Relaxed structures: P6/mmm HfB2(10-11) on P63/mmc BaAgSb(10-10)

6 cells of HfB2(10-11) on 2 of BaAgSb(10-10), with [10-1-2] along [0001]; the film is strained by +4.4% and +3.1% in the plane and −0.6% along its normal. The learned potential PET-MAD placed the film on the substrate, for up to three pairs of terminations. DFT then relaxed up to 6 Å on each side of the interface, with the rest of the substrate held and the rest of the film rigid, and the same atoms of each slab alone.

The interface (24 Ag, 72 B, 24 Ba, 36 Hf and 24 Sb atoms), relaxed in r2SCAN+rVV10:
180
Lattice="0 9.2083 0 -9.6881 0 0 0 0 51.2" pbc="T T F"
Ag -7.264 6.901 6.528
Ag -2.42 6.901 6.528
Sb -9.686 6.899 7.59
Sb -4.842 6.899 7.59
Ba -7.265 4.609 9.079
Ba -2.421 4.609 9.079
Ba -7.262 9.203 9.077
Ba -2.418 9.203 9.077
Sb -9.685 2.301 10.329
Sb -4.841 2.301 10.329
Ag -4.843 6.907 10.392
Ag 0.001 6.907 10.392
Ag -7.261 2.301 11.813
Ag -2.417 2.301 11.813
Sb -7.266 6.906 11.792
Sb -2.422 6.906 11.792
Ba -4.844 0 13.196
Ba 0 0 13.196
Ba -4.844 4.604 13.196
Ba 0 4.604 13.196
Sb -7.266 2.302 14.595
Sb -2.422 2.302 14.595
Ag -7.266 6.906 14.595
Ag -2.422 6.906 14.595
Ag -4.844 2.302 15.993
Ag 0 2.302 15.993
Sb -4.844 6.906 15.993
Sb 0 6.906 15.993
Ba -7.266 0 17.391
Ba -2.422 0 17.391
Ba -7.266 4.604 17.391
Ba -2.422 4.604 17.391
Sb -4.844 2.302 18.79
Sb 0 2.302 18.79
Ag -4.844 6.906 18.79
Ag 0 6.906 18.79
Ag -7.266 2.302 20.188
Ag -2.422 2.302 20.188
Sb -7.266 6.906 20.188
Sb -2.422 6.906 20.188
Ba -4.844 0 21.586
Ba 0 0 21.586
Ba -4.844 4.604 21.586
Ba 0 4.604 21.586
Sb -7.266 2.302 22.985
Sb -2.422 2.302 22.985
Ag -7.266 6.906 22.985
Ag -2.422 6.906 22.985
Ag -4.844 2.302 24.383
Ag 0 2.302 24.383
Sb -4.844 6.906 24.383
Sb 0 6.906 24.383
Ba -7.266 0 25.781
Ba -2.422 0 25.781
Ba -7.266 4.604 25.781
Ba -2.422 4.604 25.781
Sb -4.843 2.575 27.149
Ag -4.843 6.589 27.17
Ag 0 6.764 27.175
Sb -9.687 2.276 27.29
Ag -7.251 2.487 28.574
Ag -2.433 2.482 28.577
Sb -7.3 6.763 28.604
Sb -2.388 6.766 28.605
Ba -4.845 9.149 29.156
Ba -9.683 8.993 29.836
Ba -4.844 5.154 30.651
Ba -0.002 5.08 30.758
Sb -6.771 2.138 31.415
Sb -2.939 2.135 31.416
Ag -0.014 2.104 31.733
Ag -4.857 9.095 32.06
B -0.011 0.834 33.622
B -6.516 0.904 33.565
B -3.195 0.904 33.565
B -8.093 5.614 33.578
B -4.856 5.562 33.641
B -1.618 5.614 33.577
Hf -4.856 2.984 33.825
Hf -8.095 3.001 33.909
Hf -1.616 3.002 33.909
Hf -6.492 7.506 33.865
Hf -3.219 7.507 33.865
Hf -0.012 7.542 33.923
B -6.475 4.989 34.139
B -3.236 4.99 34.138
B -0.012 4.964 34.085
B -8.096 0.309 34.165
B -1.615 0.309 34.165
B -4.856 0.408 34.248
B -6.47 3.815 35.6
B -3.241 3.815 35.6
B -0.011 3.806 35.617
B -8.074 8.398 35.62
B -4.856 8.401 35.597
B -1.637 8.398 35.62
Hf -6.481 1.23 35.974
Hf -3.23 1.23 35.974
Hf -0.011 1.208 35.986
Hf -8.08 5.801 36.002
Hf -4.856 5.809 36.01
Hf -1.631 5.801 36.002
B -8.086 3.217 36.322
B -4.856 3.224 36.299
B -1.625 3.218 36.322
B -6.467 7.811 36.31
B -3.244 7.811 36.31
B -0.011 7.804 36.324
B -4.856 2.07 37.742
B -8.084 2.072 37.759
B -1.627 2.072 37.759
B -6.468 6.68 37.755
B -3.243 6.68 37.755
B -0.011 6.676 37.759
Hf -6.468 4.065 38.102
Hf -3.243 4.065 38.102
Hf -0.011 4.064 38.104
Hf -8.083 8.678 38.105
Hf -4.856 8.681 38.095
Hf -1.628 8.678 38.105
B -6.47 1.489 38.457
B -3.241 1.489 38.457
B -0.011 1.489 38.457
B -8.085 6.093 38.457
B -4.855 6.093 38.457
B -1.626 6.093 38.457
B -6.47 0.329 39.87
B -3.241 0.329 39.87
B -0.011 0.329 39.87
B -8.085 4.933 39.87
B -4.856 4.933 39.87
B -1.626 4.933 39.87
Hf -8.085 2.352 40.223
Hf -4.856 2.352 40.223
Hf -1.627 2.352 40.223
Hf -6.471 6.956 40.223
Hf -3.241 6.956 40.223
Hf -0.012 6.956 40.223
B -6.47 4.354 40.569
B -3.24 4.354 40.569
B -0.011 4.354 40.569
B -8.084 8.958 40.569
B -4.855 8.958 40.569
B -1.626 8.958 40.569
B -6.471 3.198 42.009
B -3.242 3.198 42.009
B -0.013 3.198 42.009
B -8.086 7.802 42.009
B -4.857 7.802 42.009
B -1.627 7.802 42.009
Hf -6.471 0.591 42.306
Hf -3.242 0.591 42.306
Hf -0.012 0.591 42.306
Hf -8.086 5.195 42.306
Hf -4.856 5.195 42.306
Hf -1.627 5.195 42.306
B -8.085 2.596 42.701
B -4.856 2.596 42.701
B -1.627 2.596 42.701
B -6.471 7.201 42.701
B -3.241 7.201 42.701
B -0.012 7.201 42.701
B -8.083 1.402 44.227
B -4.854 1.402 44.227
B -1.624 1.402 44.227
B -6.468 6.006 44.227
B -3.239 6.006 44.227
B -0.01 6.006 44.227
Hf -6.47 3.426 44.422
Hf -3.241 3.426 44.422
Hf -0.012 3.426 44.422
Hf -8.085 8.03 44.422
Hf -4.856 8.03 44.422
Hf -1.627 8.03 44.422
B -6.469 0.746 44.677
B -3.239 0.746 44.677
B -0.01 0.746 44.677
B -8.083 5.35 44.677
B -4.854 5.35 44.677
B -1.625 5.35 44.677

The strained slab of P6/mmm HfB2(10-11) alone (72 B and 36 Hf atoms), relaxed in r2SCAN+rVV10:
108
Lattice="0 9.2083 0 -9.6881 0 0 0 0 25.6" pbc="T T F"
B -6.469 1.053 7.26
B -3.239 1.053 7.26
B -0.01 1.053 7.26
B -8.084 5.657 7.26
B -4.854 5.657 7.26
B -1.625 5.657 7.259
Hf -8.083 2.934 7.51
Hf -4.854 2.934 7.511
Hf -1.625 2.934 7.511
Hf -6.469 7.538 7.51
Hf -3.239 7.538 7.511
Hf -0.01 7.538 7.511
B -8.083 0.391 7.747
B -4.854 0.391 7.747
B -1.625 0.391 7.747
B -6.469 4.995 7.747
B -3.239 4.995 7.747
B -0.01 4.995 7.747
B -6.469 3.787 9.231
B -3.239 3.787 9.231
B -0.01 3.787 9.231
B -8.083 8.391 9.231
B -4.854 8.391 9.231
B -1.625 8.391 9.231
Hf -6.469 1.194 9.649
Hf -3.239 1.194 9.649
Hf -0.01 1.194 9.649
Hf -8.083 5.798 9.649
Hf -4.854 5.798 9.649
Hf -1.625 5.798 9.649
B -8.083 3.197 9.947
B -4.854 3.198 9.947
B -1.625 3.198 9.947
B -6.469 7.802 9.947
B -3.239 7.802 9.947
B -0.01 7.802 9.947
B -8.083 2.057 11.396
B -4.854 2.057 11.396
B -1.625 2.057 11.396
B -6.469 6.661 11.396
B -3.239 6.661 11.396
B -0.01 6.661 11.396
Hf -6.469 4.046 11.736
Hf -3.239 4.046 11.736
Hf -0.01 4.046 11.736
Hf -8.083 8.65 11.736
Hf -4.854 8.65 11.736
Hf -1.625 8.65 11.736
B -6.468 1.468 12.096
B -3.239 1.468 12.096
B -0.01 1.468 12.096
B -8.083 6.073 12.096
B -4.854 6.073 12.096
B -1.625 6.073 12.096
B -6.469 0.309 13.509
B -3.239 0.309 13.509
B -0.01 0.309 13.509
B -8.083 4.913 13.509
B -4.854 4.913 13.509
B -1.625 4.913 13.509
Hf -8.084 2.332 13.862
Hf -4.854 2.332 13.862
Hf -1.625 2.332 13.862
Hf -6.469 6.936 13.862
Hf -3.24 6.936 13.862
Hf -0.01 6.936 13.862
B -6.468 4.333 14.208
B -3.239 4.333 14.208
B -0.009 4.333 14.208
B -8.083 8.938 14.208
B -4.854 8.938 14.208
B -1.624 8.938 14.208
B -6.47 3.178 15.648
B -3.24 3.178 15.648
B -0.011 3.178 15.648
B -8.085 7.782 15.648
B -4.855 7.782 15.648
B -1.626 7.782 15.648
Hf -6.47 0.571 15.945
Hf -3.24 0.571 15.945
Hf -0.011 0.571 15.945
Hf -8.084 5.175 15.945
Hf -4.855 5.175 15.945
Hf -1.625 5.175 15.945
B -8.084 2.576 16.339
B -4.854 2.576 16.339
B -1.625 2.576 16.339
B -6.469 7.181 16.339
B -3.24 7.181 16.339
B -0.01 7.181 16.339
B -8.082 1.381 17.866
B -4.852 1.381 17.866
B -1.623 1.381 17.866
B -6.467 5.986 17.866
B -3.238 5.986 17.866
B -0.008 5.986 17.866
Hf -6.469 3.405 18.06
Hf -3.24 3.405 18.06
Hf -0.01 3.405 18.06
Hf -8.084 8.009 18.06
Hf -4.854 8.009 18.06
Hf -1.625 8.009 18.06
B -6.467 0.726 18.316
B -3.238 0.726 18.316
B -0.008 0.726 18.316
B -8.082 5.33 18.316
B -4.852 5.33 18.316
B -1.623 5.33 18.316
